Relaxed structures from a DFT study of the 180° domain wall on (11-20) in wurtzite Al0.917Ga0.083N

They can include metastable forms and reference structures, such as a clean host or a free molecule. Learned potentials proposed many of the starting structures, and made any amorphous part.

The alloy with the wall at one place (Al110Ga10N120), relaxed in r2SCAN+rVV10:
240
Lattice="9.9856 0 0 0 10.7705 0 0.0002 2.6908 23.395" pbc="T T T"
N 2.82 2.973 0.817
Al 4.732 2.983 0.825
N 7.809 2.966 0.822
Al 9.727 2.991 0.817
Al 2.241 4.737 0.826
N 5.311 4.745 0.83
Al 7.225 4.727 0.834
N 0.322 4.75 0.814
N 2.824 8.357 0.819
Al 4.733 8.366 0.821
Al 9.738 8.365 0.82
N 0.339 10.118 0.79
Al 2.249 10.123 0.821
N 5.306 10.131 0.817
Al 7.219 10.126 0.826
N 7.827 8.378 0.86
Al 4.722 0.273 2.346
Ga 9.708 0.283 2.349
Al 2.236 2.068 2.348
Al 4.72 5.654 2.35
Al 9.717 5.651 2.344
N 0.352 7.423 2.32
Al 2.238 7.446 2.346
N 5.317 7.442 2.345
N 2.829 0.276 2.352
N 7.763 0.278 2.36
N 0.349 2.112 2.352
N 5.316 2.063 2.353
Al 7.207 2.071 2.351
N 2.829 5.655 2.355
N 7.821 5.659 2.353
Al 7.208 7.442 2.352
N 2.826 2.964 3.909
Al 4.725 2.965 3.905
N 7.817 2.965 3.903
Al 9.719 2.973 3.912
N 0.328 4.764 3.908
Al 2.229 4.757 3.909
N 5.323 4.755 3.899
Al 7.224 4.759 3.908
N 2.825 8.342 3.909
Al 4.725 8.344 3.9
N 7.761 8.349 3.909
Ga 9.71 8.341 3.912
Al 2.251 10.144 3.913
N 5.301 10.143 3.909
Al 7.199 10.146 3.916
N 0.362 10.165 3.946
Al 4.724 5.644 5.45
N 5.327 7.425 5.428
N 0.329 2.071 5.461
Al 2.231 2.067 5.46
N 5.323 2.067 5.452
Al 7.224 2.067 5.454
Al 9.717 5.645 5.466
N 2.825 5.651 5.464
N 7.821 5.654 5.458
N 0.337 7.422 5.503
Al 2.228 7.443 5.461
Al 7.22 7.444 5.467
N 2.828 11.045 5.469
N 7.819 11.043 5.456
Al 4.724 11.051 5.458
Al 9.717 11.051 5.473
N 2.825 2.963 7.016
Al 4.727 2.955 7.006
N 7.82 2.957 7.007
Al 9.719 2.958 7.018
N 0.32 4.749 7.019
N 5.338 4.734 6.978
Al 2.218 4.752 7.011
Al 7.234 4.753 7.011
N 2.768 8.351 7.021
Ga 4.717 8.358 7.014
N 7.817 8.352 7.011
Al 9.719 8.351 7.025
N 0.319 10.149 7.022
Al 7.234 10.149 7.014
Al 2.218 10.153 7.018
N 5.34 10.194 7.014
N 0.334 2.062 8.568
Al 2.231 2.065 8.569
N 5.319 2.071 8.566
Al 7.223 2.066 8.559
Ga 4.718 5.646 8.572
N 2.766 5.655 8.572
N 7.818 5.655 8.566
Al 9.72 5.652 8.574
N 0.311 7.451 8.58
Al 2.206 7.454 8.579
N 5.354 7.47 8.607
Al 7.244 7.452 8.57
N 2.826 11.041 8.572
Al 4.728 11.049 8.575
N 7.819 11.044 8.573
Al 9.719 11.042 8.578
N 2.813 2.963 10.127
Al 4.712 2.96 10.113
N 7.84 2.984 10.08
Al 9.729 2.963 10.119
N 0.322 4.76 10.133
Al 2.216 4.755 10.133
Al 7.232 4.763 10.122
N 2.824 8.344 10.126
N 7.823 8.346 10.124
Al 9.719 8.35 10.131
Al 4.724 8.354 10.134
N 0.333 10.141 10.124
Al 2.23 10.139 10.122
N 5.319 10.143 10.123
Al 7.223 10.134 10.117
N 5.336 4.732 10.168
N 5.286 2.031 11.64
N 0.322 2.059 11.677
Al 2.216 2.056 11.684
Ga 7.225 2.059 11.671
N 2.826 5.656 11.681
Al 4.718 5.665 11.685
N 7.824 5.662 11.68
Al 9.716 5.661 11.688
N 0.338 7.446 11.678
Al 2.229 7.447 11.685
N 5.324 7.45 11.681
Al 7.219 7.447 11.674
N 2.82 11.038 11.68
Al 4.71 11.023 11.68
N 7.841 10.999 11.673
Al 9.727 11.036 11.683
N 2.749 2.961 13.231
Ga 4.734 2.984 13.207
N 7.823 2.99 13.243
Al 9.738 2.984 13.214
Al 2.23 4.74 13.211
Al 7.234 4.744 13.207
N 0.316 4.756 13.217
N 5.322 4.789 13.213
N 2.82 8.354 13.214
Al 4.736 8.365 13.212
N 7.827 8.372 13.178
Al 9.739 8.37 13.204
N 0.327 10.135 13.213
Al 2.239 10.119 13.212
N 5.315 10.132 13.209
Al 7.233 10.124 13.207
N 4.836 7.44 14.849
N 9.885 7.45 14.839
N 7.331 11.048 14.848
Al 5.412 11.051 14.85
Al 2.901 2.039 14.866
N 4.815 2.033 14.892
Al 7.914 2.043 14.864
N 9.83 2.053 14.855
N 7.319 5.624 14.864
Al 0.429 5.674 14.857
N 2.347 5.659 14.851
Al 5.408 5.677 14.864
Al 2.915 7.429 14.856
Ga 7.899 7.431 14.866
N 2.333 11.044 14.851
Al 0.423 11.059 14.852
Al 0.433 2.967 16.38
N 2.321 2.968 16.389
Al 5.427 2.971 16.386
N 7.322 2.962 16.392
Al 7.926 4.747 16.39
Al 2.928 4.752 16.382
N 4.822 4.752 16.385
N 9.818 4.756 16.385
N 2.332 8.349 16.387
Al 5.415 8.345 16.378
Al 0.445 8.352 16.38
N 7.304 8.378 16.432
Al 2.92 10.139 16.379
N 4.805 10.117 16.35
Al 7.935 10.147 16.376
N 9.825 10.137 16.381
Al 2.915 2.071 17.942
N 4.811 2.115 17.944
Al 7.931 2.075 17.945
N 9.829 2.071 17.939
N 2.33 5.649 17.939
Al 5.422 5.647 17.94
Al 0.432 5.653 17.94
N 7.326 5.657 17.94
Al 2.917 7.445 17.941
N 4.81 7.425 17.907
Al 7.933 7.447 17.946
N 9.83 7.449 17.933
Al 0.43 11.044 17.937
N 2.33 11.043 17.934
Ga 5.431 11.05 17.936
N 7.383 11.046 17.936
Al 0.431 2.967 19.491
N 2.329 2.965 19.497
Al 5.423 2.972 19.499
N 7.326 2.969 19.492
Al 2.926 4.758 19.493
N 4.829 4.763 19.499
Al 7.92 4.76 19.492
N 9.82 4.76 19.493
Al 0.431 8.345 19.492
N 2.33 8.342 19.496
Ga 5.431 8.338 19.5
N 7.386 8.348 19.503
Al 2.905 10.143 19.491
Al 7.945 10.146 19.488
N 9.84 10.146 19.496
N 4.792 10.161 19.526
N 2.325 5.653 21.047
N 7.323 5.652 21.048
N 2.332 11.05 21.048
N 7.303 11.069 21.001
Al 2.931 12.837 21.049
N 4.823 12.839 21.048
Al 7.924 12.844 21.047
N 9.817 12.834 21.042
Al 5.428 5.647 21.059
Al 0.434 5.653 21.053
Al 2.92 7.441 21.054
N 4.804 7.414 21.088
Al 7.938 7.432 21.057
N 9.828 7.443 21.051
Al 0.445 11.05 21.051
Al 5.415 11.052 21.057
Al 0.429 2.984 22.567
N 2.346 2.974 22.577
Al 5.41 2.981 22.577
N 7.329 2.966 22.581
Al 2.921 4.737 22.574
N 4.838 4.743 22.586
Al 7.909 4.731 22.578
N 9.826 4.745 22.58
N 7.315 8.309 22.578
Al 0.434 8.367 22.575
N 2.346 8.354 22.584
Al 5.402 8.359 22.587
Al 2.916 10.122 22.574
N 4.839 10.129 22.58
Ga 7.893 10.119 22.565
N 9.878 10.137 22.582
